Relaxed structures: P42/nmc ZrO2(101) on P63/mmc InSe(0001)

2 cells of ZrO2(101) on 3 of InSe(0001), with [1-1-1] along [1-100]; the film is strained by −3.0% and −4.5% in the plane and +7.9% along its normal. The learned potential PET-MAD placed the film on the substrate, for up to three pairs of terminations. DFT then relaxed up to 6 Å on each side of the interface, with the rest of the substrate held and the rest of the film rigid, and the same atoms of each slab alone.

The interface (18 In, 56 O, 18 Se and 28 Zr atoms), relaxed in r2SCAN+rVV10:
120
Lattice="0 6.9726 0 -6.0385 -3.4863 0 0 0 60.48" pbc="T T F"
Se -6.032 -1.156 7.318
Se -2.006 -1.156 7.318
Se -4.019 2.33 7.318
In -4.02 -2.317 8.587
In -6.033 1.17 8.587
In -2.007 1.17 8.587
In -4.026 -2.324 11.385
In -2.013 1.162 11.385
In 0 4.648 11.385
Se -2.013 -1.162 12.653
Se -4.026 2.324 12.653
Se 0 2.324 12.653
Se -4.026 -2.324 15.782
Se -2.013 1.162 15.782
Se 0 4.648 15.782
In -2.013 -1.162 17.049
In -4.026 2.324 17.049
In 0 2.324 17.049
In -2.013 -1.162 19.841
In -4.026 2.324 19.841
In 0 2.324 19.841
Se -4.026 -2.324 21.108
Se -2.013 1.162 21.108
Se 0 4.648 21.108
Se -2.013 -1.162 24.237
Se -4.026 2.324 24.237
Se 0 2.324 24.237
In -4.021 -2.32 25.499
In -2.013 1.155 25.507
In -0.005 4.65 25.498
In -4.046 -2.313 28.284
In -6.032 1.128 28.282
In -1.984 1.17 28.299
Se -4.025 2.324 29.505
Se -6.033 -1.165 29.571
Se -2.006 5.797 29.569
O -4.174 -0.95 32.241
O -1.115 0.813 32.245
O -0.97 3.994 32.37
O -4.012 2.29 32.594
Zr -2.08 -1.065 32.787
Zr -5.053 -2.894 33.321
Zr -5.097 0.635 33.291
Zr -2.036 2.405 33.291
O -3.058 4.347 33.829
O -0.233 5.975 33.833
O -2.909 0.382 34.104
O -6.005 -1.226 34.15
O -5.104 0.79 35.395
O -2.166 2.488 35.394
O -4.917 3.857 35.58
O -1.916 5.631 35.902
Zr -6.025 -1.196 36.219
Zr -2.981 0.504 36.166
Zr -3.03 4.065 36.503
Zr -0.003 5.812 36.503
O -4.146 -1.053 36.952
O -1.052 0.734 36.951
O -3.889 2.081 37.314
O -0.86 3.806 37.313
O -3.075 4.158 38.598
O -0.055 5.901 38.598
O -5.867 -1.478 38.962
O -2.847 0.266 38.962
Zr -3.932 2.154 39.392
Zr -0.913 3.897 39.392
Zr -3.979 -1.259 39.725
Zr -0.96 0.484 39.725
O -5.066 0.631 40.156
O -2.047 2.374 40.156
O -4.836 3.711 40.518
O -1.817 5.455 40.518
O -4.051 -1.124 41.791
O -1.032 0.619 41.791
O -3.824 1.957 42.154
O -0.805 3.7 42.154
Zr -4.909 3.845 42.584
Zr -1.889 5.588 42.584
Zr -4.956 0.432 42.917
Zr -1.936 2.175 42.917
O -3.023 4.065 43.349
O -0.004 5.808 43.349
O -5.812 -1.57 43.71
O -2.793 0.173 43.71
O -5.027 0.567 44.984
O -2.008 2.311 44.984
O -4.8 3.648 45.347
O -1.781 5.391 45.347
Zr -5.885 -1.437 45.777
Zr -2.866 0.307 45.777
Zr -5.932 2.123 46.11
Zr -2.913 3.866 46.11
O -4 -1.216 46.542
O -0.981 0.527 46.542
O -3.77 1.864 46.903
O -0.75 3.607 46.903
O -5.973 2.195 48.178
O -2.954 3.938 48.178
O -5.759 -1.658 48.516
O -2.74 0.085 48.516
Zr -3.82 1.96 49.008
Zr -0.801 3.704 49.008
Zr -3.849 -1.481 49.253
Zr -0.83 0.262 49.253
O -4.934 0.403 49.781
O -1.915 2.147 49.781
O -4.732 3.528 50.066
O -1.713 5.272 50.066
O -3.892 -1.418 51.312
O -0.872 0.325 51.312
O -3.706 1.775 51.561
O -0.687 3.518 51.561
Zr -4.808 3.667 52.195
Zr -1.789 5.41 52.195
Zr -4.786 0.191 52.269
Zr -1.767 1.934 52.269
O -5.864 2.013 52.981
O -2.844 3.757 52.981
O -5.752 -1.705 53.161
O -2.732 0.038 53.161

The strained slab of P42/nmc ZrO2(101) alone (56 O and 28 Zr atoms), relaxed in r2SCAN+rVV10:
84
Lattice="0 6.9726 0 -6.0385 -3.4863 0 0 0 34.56" pbc="T T F"
O -4.167 -0.985 6.847
O -1.12 0.761 6.869
O -3.99 2.263 6.998
O -0.988 4.015 7.142
Zr -5.069 -2.806 7.507
Zr -5.049 0.637 7.879
Zr -2.062 2.358 7.875
Zr -1.992 5.816 7.91
O -3.214 4.235 8.474
O -0.041 6.043 8.472
O -5.935 -1.349 8.733
O -2.987 0.488 8.73
O -5.166 0.729 9.996
O -2.09 2.504 9.989
O -1.893 5.602 10.197
O -4.932 3.879 10.478
Zr -5.998 -1.245 10.798
Zr -3 0.533 10.809
Zr -3.016 4.056 11.09
Zr 0 5.797 11.095
O -4.067 -1.024 11.557
O -1.119 0.683 11.559
O -3.874 2.053 11.906
O -0.87 3.814 11.908
O -3.067 4.143 13.191
O -0.048 5.887 13.191
O -5.859 -1.492 13.555
O -2.84 0.251 13.555
Zr -3.925 2.139 13.985
Zr -0.906 3.882 13.985
Zr -3.972 -1.274 14.318
Zr -0.953 0.469 14.318
O -5.059 0.617 14.749
O -2.04 2.36 14.749
O -4.829 3.697 15.111
O -1.809 5.44 15.111
O -4.044 -1.138 16.384
O -1.024 0.605 16.384
O -3.816 1.943 16.747
O -0.797 3.686 16.747
Zr -4.901 3.83 17.177
Zr -1.882 5.574 17.177
Zr -4.948 0.417 17.51
Zr -1.929 2.161 17.51
O -6.035 2.308 17.942
O -3.016 4.051 17.942
O -5.805 -1.584 18.303
O -2.786 0.159 18.303
O -5.02 0.553 19.577
O -2.001 2.296 19.577
O -4.793 3.634 19.94
O -1.774 5.377 19.94
Zr -5.878 -1.451 20.37
Zr -2.858 0.292 20.37
Zr -5.925 2.109 20.703
Zr -2.905 3.852 20.703
O -3.992 -1.231 21.135
O -0.973 0.513 21.135
O -3.762 1.85 21.496
O -0.743 3.593 21.496
O -5.966 2.181 22.771
O -2.946 3.924 22.771
O -5.752 -1.672 23.109
O -2.732 0.071 23.109
Zr -3.813 1.946 23.601
Zr -0.793 3.689 23.601
Zr -3.841 -1.495 23.846
Zr -0.822 0.248 23.846
O -4.926 0.389 24.374
O -1.907 2.132 24.374
O -4.725 3.514 24.659
O -1.706 5.257 24.659
O -3.884 -1.433 25.905
O -0.865 0.311 25.905
O -3.699 1.76 26.154
O -0.68 3.503 26.154
Zr -4.801 3.653 26.788
Zr -1.781 5.396 26.788
Zr -4.779 0.177 26.862
Zr -1.76 1.92 26.862
O -5.856 1.999 27.574
O -2.837 3.742 27.574
O -5.744 -1.719 27.755
O -2.725 0.024 27.755
